Relaxed structures: P213 CoSi(100) on Pn-3m SiC2N4(100)

5 cells of CoSi(100) on 2 of SiC2N4(100), with [02-1] along [011]; the film is strained by −4.0% and −4.0% in the plane and +3.9% along its normal. The learned potential PET-MAD placed the film on the substrate, for up to three pairs of terminations. DFT then relaxed up to 6 Å on each side of the interface, with the rest of the substrate held and the rest of the film rigid, and the same atoms of each slab alone.

The interface (24 C, 60 Co, 48 N and 72 Si atoms), relaxed in r2SCAN+rVV10:
204
Lattice="6.6394 6.6394 0 -6.6394 6.6394 0 0 0 46.08" pbc="T T F"
N -0.389 6.994 6.998
N 6.25 6.994 6.998
C -0.678 1.147 7.809
C -0.678 7.787 7.809
N -0.917 2.094 8.678
N -0.917 8.734 8.678
Si -2.165 2.384 9.629
Si -2.165 9.023 9.629
N -3.488 8.054 9.86
N 3.151 8.054 9.86
N -2.275 3.817 10.488
C -4.541 7.904 10.452
C 2.099 7.904 10.452
N -2.275 10.457 10.488
C -1.532 4.778 10.632
C -1.532 11.418 10.632
N -0.893 5.762 10.817
N 5.747 5.762 10.817
N 1.057 1.089 11.007
N 1.057 7.728 11.007
Si -6.585 6.684 11.888
Si 0.055 6.684 11.888
N -0.966 0.966 12.818
N -5.673 5.674 12.818
N 0.966 5.673 12.818
N -0.966 7.605 12.818
C -1.66 1.66 13.512
C -4.98 4.98 13.512
C 1.66 4.98 13.512
C -1.66 8.299 13.512
N -2.354 2.354 14.206
N -4.286 4.286 14.206
N 2.354 4.286 14.206
N -2.354 8.993 14.206
Si -3.32 3.32 15.171
Si 3.32 3.32 15.171
N 2.354 2.354 16.137
N -2.354 4.286 16.137
N 4.286 4.286 16.137
N 2.354 8.993 16.137
C 1.66 1.66 16.831
C -1.66 4.98 16.831
C 4.98 4.98 16.831
C 1.66 8.299 16.831
N 0.966 0.966 17.525
N -0.966 5.674 17.525
N 5.673 5.673 17.525
N 0.966 7.605 17.525
Si 0 0 18.491
Si 0 6.639 18.491
N -0.966 0.966 19.457
N -5.673 5.674 19.457
N 0.966 5.673 19.457
N -0.966 7.605 19.457
C -1.66 1.66 20.151
C -4.98 4.98 20.151
C 1.66 4.98 20.151
C -1.66 8.299 20.151
N -2.354 2.354 20.845
N -4.286 4.286 20.845
N 2.354 4.286 20.845
N -2.354 8.993 20.845
Si 3.246 3.246 21.807
Si 3.195 9.835 21.791
N 2.049 8.776 22.431
N 2.18 2.248 22.639
N -2.478 10.789 22.913
N -2.552 4.038 22.957
C 1.04 8.452 23.009
C -1.366 11.158 23.198
C -4.881 7.987 23.315
C -2.192 5.108 23.397
N -0.255 11.547 23.482
N 0.018 8.133 23.582
N -1.855 6.166 23.883
N 0.782 5.562 24.049
N -5.354 7.122 24.006
Si -0.397 6.793 24.606
C 1.334 4.745 24.725
Si 0.688 12.332 24.657
N -4.546 4.679 25.016
C 2.257 10.108 25.124
N 2.436 8.93 25.41
N 1.91 3.927 25.456
Co 0.976 2.942 26.917
Si 2.82 4.387 26.939
Co -0.301 6.922 26.854
Si -2.558 7.004 26.945
Co 3.668 8.348 26.928
Si 1.36 8.376 26.884
Si 0.05 12.386 26.899
Si -1.245 3.072 26.961
Co -4.266 5.565 26.955
Co -1.625 10.916 27.1
Si -1.031 8.872 27.585
Si 4.253 6.304 27.653
Si -5.034 7.572 27.681
Si 0.264 4.936 27.757
Co -0.614 1.093 27.929
Co -1.934 5.048 27.946
Co 2.03 6.396 27.889
Co -3.254 9.016 27.904
Si 2.924 10.25 27.896
Co 0.702 10.364 27.97
Si 0.199 2.702 29.209
Co -2.107 2.804 29.228
Co 1.881 4.15 29.162
Si -5.154 5.364 29.225
Si -1.156 6.681 29.212
Co -3.462 6.786 29.167
Si 2.828 8 29.197
Co 0.502 8.121 29.186
Si -2.459 10.654 29.221
Co -0.799 12.137 29.192
Co -0.518 4.621 30.144
Si -2.745 4.786 30.102
Co 3.455 5.953 30.133
Si 1.234 6.115 30.061
Co -5.834 7.288 30.15
Si 5.22 7.442 30.088
Si -4.077 8.772 30.055
Si -0.111 10.092 30.085
Co -1.861 8.594 30.155
Co 2.119 9.919 30.155
Co -0.378 6.897 31.447
Co 0.961 2.915 31.456
Si -1.341 3.039 31.515
Si 2.636 4.37 31.502
Co -4.361 5.571 31.451
Si -2.681 7.025 31.515
Co 3.603 8.225 31.453
Si 1.302 8.346 31.516
Co -1.711 10.883 31.459
Si -0.023 12.336 31.508
Co -0.656 1.096 32.409
Si 0.241 4.921 32.354
Co -1.984 5.08 32.409
Si 4.224 6.249 32.354
Co 2 6.408 32.409
Si -5.071 7.577 32.354
Si -1.087 8.905 32.354
Co -3.312 9.063 32.409
Si 2.897 10.232 32.354
Co 0.672 10.391 32.409
Co -2.144 2.808 33.727
Co 1.84 4.136 33.727
Co -3.471 6.792 33.727
Co 0.512 8.12 33.727
Co -0.816 12.103 33.727
Si 0.16 2.673 33.787
Si -5.152 5.329 33.787
Si -1.168 6.657 33.787
Si 2.816 7.985 33.787
Si -2.496 10.64 33.787
Si -2.751 4.78 34.619
Si 1.232 6.108 34.619
Si 5.216 7.436 34.619
Si -4.079 8.764 34.619
Si -0.096 10.091 34.619
Co -0.53 4.627 34.664
Co 3.453 5.955 34.664
Co -5.842 7.283 34.664
Co -1.858 8.611 34.664
Co 2.126 9.938 34.664
Co 0.955 2.906 35.955
Si -1.343 3.041 36.032
Si 2.641 4.369 36.032
Co -4.357 5.562 35.955
Co -0.373 6.89 35.955
Si -2.671 7.025 36.032
Co 3.61 8.218 35.955
Si 1.313 8.353 36.032
Co -1.701 10.873 35.955
Si -0.015 12.336 36.032
Co -0.659 1.089 36.871
Si 0.229 4.922 36.895
Co -1.987 5.073 36.871
Si 4.212 6.25 36.895
Co 1.997 6.401 36.871
Si -5.083 7.578 36.895
Si -1.099 8.906 36.895
Co -3.314 9.057 36.871
Si 2.884 10.234 36.895
Co 0.669 10.385 36.871
Co -2.126 2.771 38.163
Co 1.858 4.099 38.163
Co -3.454 6.755 38.163
Co 0.53 8.082 38.163
Co -0.798 12.066 38.163
Si 0.159 2.647 38.401
Si -5.153 5.303 38.401
Si -1.169 6.631 38.401
Si 2.815 7.959 38.401
Si -2.497 10.615 38.401
Co -0.555 4.63 39.062
Si -2.8 4.736 39.137
Co 3.429 5.958 39.062
Si 1.184 6.064 39.137
Co -5.866 7.286 39.062
Si 5.167 7.391 39.137
Co -1.882 8.614 39.062
Si -4.128 8.719 39.137
Co 2.101 9.942 39.062
Si -0.144 10.047 39.137

The slab of Pn-3m SiC2N4(100) alone (24 C, 48 N and 12 Si atoms), relaxed in r2SCAN+rVV10:
84
Lattice="6.6394 6.6394 0 -6.6394 6.6394 0 0 0 32" pbc="T T F"
N -0.389 6.994 6.613
N 6.25 6.994 6.613
C -0.678 1.147 7.424
C -0.678 7.787 7.424
N -0.917 2.094 8.292
N -0.917 8.734 8.292
Si -2.165 2.384 9.243
Si -2.165 9.023 9.243
N -3.488 8.054 9.474
N 3.151 8.054 9.474
N -2.275 3.817 10.102
C -4.541 7.904 10.066
C 2.099 7.904 10.066
N -2.275 10.457 10.102
C -1.532 4.778 10.247
C -1.532 11.418 10.247
N -0.893 5.762 10.431
N 5.747 5.762 10.431
N 1.057 1.089 10.621
N 1.057 7.728 10.621
Si -6.585 6.684 11.503
Si 0.055 6.684 11.503
N -0.966 0.966 12.432
N -5.673 5.674 12.432
N 0.966 5.673 12.432
N -0.966 7.605 12.432
C -1.66 1.66 13.126
C -4.98 4.98 13.126
C 1.66 4.98 13.126
C -1.66 8.299 13.126
N -2.354 2.354 13.82
N -4.286 4.286 13.82
N 2.354 4.286 13.82
N -2.354 8.993 13.82
Si -3.32 3.32 14.786
Si 3.32 3.32 14.786
N 2.354 2.354 15.752
N -2.354 4.286 15.752
N 4.286 4.286 15.752
N 2.354 8.993 15.752
C 1.66 1.66 16.445
C -1.66 4.98 16.445
C 4.98 4.98 16.445
C 1.66 8.299 16.445
N 0.966 0.966 17.139
N -0.966 5.674 17.139
N 5.673 5.673 17.139
N 0.966 7.605 17.139
Si 0 0 18.105
Si 0 6.639 18.105
N -0.966 0.966 19.071
N -5.673 5.674 19.071
N 0.966 5.673 19.071
N -0.966 7.605 19.071
C -1.66 1.66 19.765
C -4.98 4.98 19.765
C 1.66 4.98 19.765
C -1.66 8.299 19.765
N -2.354 2.354 20.459
N -4.286 4.286 20.459
N 2.354 4.286 20.459
N -2.354 8.993 20.459
Si 3.163 3.168 21.392
Si -3.174 3.458 21.42
N -4.441 8.604 22.103
N -2.189 4.579 22.167
N 1.061 7.334 22.501
C 1.859 8.243 22.494
N 4.031 4.064 22.555
N 2.639 9.173 22.561
C 4.871 4.881 22.723
C -1.815 5.585 22.721
C -4.746 7.733 22.846
N 5.732 5.755 22.897
N -1.456 6.607 23.264
N -5.028 6.785 23.581
Si 0.508 12.237 23.734
Si 0.084 7.028 23.917
N 1.545 3.769 24.279
C 1.157 4.832 24.607
N -0.054 8.639 24.618
C 0.334 9.758 24.623
N 0.772 10.926 24.675
N 0.745 5.994 24.994

The strained slab of P213 CoSi(100) alone (60 Co and 60 Si atoms), relaxed in r2SCAN+rVV10:
120
Lattice="6.6394 6.6394 0 -6.6394 6.6394 0 0 0 25.6" pbc="T T F"
Si -1.251 3.067 6.705
Si 2.732 4.395 6.706
Si -2.579 7.051 6.705
Si 1.405 8.379 6.705
Si 0.077 12.362 6.705
Co 0.999 2.969 6.76
Co -4.313 5.625 6.76
Co -0.329 6.952 6.76
Co 3.655 8.28 6.76
Co -1.657 10.936 6.76
Si 0.279 4.941 7.439
Si 4.263 6.269 7.439
Si -5.032 7.597 7.438
Si -1.048 8.925 7.438
Si 2.935 10.253 7.438
Co -0.617 1.088 7.652
Co -1.945 5.071 7.652
Co 2.039 6.399 7.652
Co -3.272 9.055 7.652
Co 0.711 10.383 7.652
Si 0.185 2.718 8.949
Co -2.113 2.844 8.936
Co 1.871 4.171 8.936
Si -5.127 5.374 8.949
Si -1.143 6.702 8.949
Co -3.441 6.827 8.936
Si 2.84 8.03 8.949
Co 0.543 8.155 8.936
Si -2.471 10.686 8.949
Co -0.785 12.139 8.936
Si -2.747 4.812 9.811
Si 1.237 6.14 9.811
Si 5.22 7.468 9.811
Si -4.075 8.796 9.811
Si -0.091 10.123 9.811
Co -0.521 4.649 9.874
Co 3.462 5.977 9.874
Co -5.833 7.305 9.874
Co -1.849 8.632 9.874
Co 2.134 9.96 9.874
Co 0.957 2.938 11.188
Si -1.34 3.063 11.242
Si 2.643 4.391 11.242
Co -4.355 5.593 11.188
Co -0.371 6.921 11.188
Si -2.668 7.046 11.242
Co 3.612 8.249 11.188
Si 1.315 8.374 11.242
Co -1.699 10.905 11.188
Si -0.012 12.358 11.242
Co -0.648 1.119 12.14
Si 0.249 4.944 12.085
Co -1.976 5.102 12.14
Si 4.232 6.271 12.085
Co 2.008 6.43 12.14
Si -5.063 7.599 12.085
Si -1.079 8.927 12.085
Co -3.304 9.086 12.14
Si 2.905 10.255 12.085
Co 0.68 10.414 12.14
Si 0.168 2.696 13.518
Co -2.136 2.831 13.458
Co 1.848 4.159 13.458
Si -5.144 5.352 13.518
Si -1.16 6.679 13.518
Co -3.463 6.814 13.458
Si 2.824 8.007 13.518
Co 0.52 8.142 13.458
Si -2.488 10.663 13.518
Co -0.808 12.126 13.458
Si -2.743 4.803 14.35
Si 1.24 6.13 14.35
Si 5.224 7.458 14.35
Si -4.071 8.786 14.35
Si -0.088 10.114 14.35
Co -0.522 4.65 14.395
Co 3.461 5.978 14.395
Co -5.834 7.305 14.395
Co -1.85 8.633 14.395
Co 2.134 9.961 14.395
Co 0.963 2.929 15.685
Co -4.349 5.585 15.685
Co -0.365 6.912 15.685
Co 3.618 8.24 15.685
Co -1.693 10.896 15.685
Si -1.335 3.064 15.763
Si 2.649 4.392 15.763
Si -2.663 7.047 15.763
Si 1.321 8.375 15.763
Si -0.007 12.359 15.763
Co -0.651 1.112 16.602
Si 0.237 4.945 16.626
Co -1.979 5.096 16.602
Si 4.22 6.273 16.626
Co 2.005 6.424 16.602
Si -5.075 7.601 16.626
Si -1.091 8.928 16.626
Co -3.306 9.079 16.602
Si 2.892 10.256 16.626
Co 0.677 10.407 16.602
Co -2.118 2.794 17.894
Co 1.866 4.121 17.894
Co -3.446 6.777 17.894
Co 0.538 8.105 17.894
Co -0.79 12.089 17.894
Si 0.167 2.67 18.133
Si -5.145 5.326 18.133
Si -1.161 6.654 18.133
Si 2.823 7.981 18.133
Si -2.489 10.637 18.133
Co -0.547 4.653 18.793
Co 3.437 5.981 18.793
Co -5.858 7.309 18.793
Co -1.874 8.637 18.793
Co 2.109 9.965 18.793
Si -2.792 4.758 18.868
Si 1.192 6.086 18.868
Si 5.175 7.414 18.868
Si -4.12 8.742 18.868
Si -0.136 10.07 18.868
